Relaxed point defects in BeSiIr2 (Fm-3m)

Each is one defect in a periodic cell, named by the atoms that it adds and removes. Nearby atoms may have rearranged, and its site needn't be the most stable one. Unless it was free, the lattice is the bulk crystal's, which may come from another functional.

One interstitial H atom (Be4HIr8Si4), relaxed in r2SCAN with the lattice free:
17
Lattice="-0.0001 0.0373 -5.6363 6.1176 0.0002 -0.0001 0.0002 -5.6363 0.0373" pbc="T T T"
Be 0.004 -5.549 -5.596
Si 0.004 -2.816 -5.589
Ir 1.56 -4.179 -4.226
Ir 4.565 -4.179 -4.226
Ir 1.522 -1.36 -4.245
Ir 4.603 -1.36 -4.245
Si 0.004 -5.541 -2.863
Be 0.004 -2.808 -2.856
Be 3.063 -5.593 -2.811
Si 3.063 -2.799 -2.847
Ir 1.523 -4.197 -1.408
Ir 4.603 -4.197 -1.408
H 0.004 -1.379 -1.427
Ir 1.667 -1.379 -1.427
Ir 4.458 -1.379 -1.427
Si 3.063 -5.595 0.031
Be 3.063 -2.801 -0.004
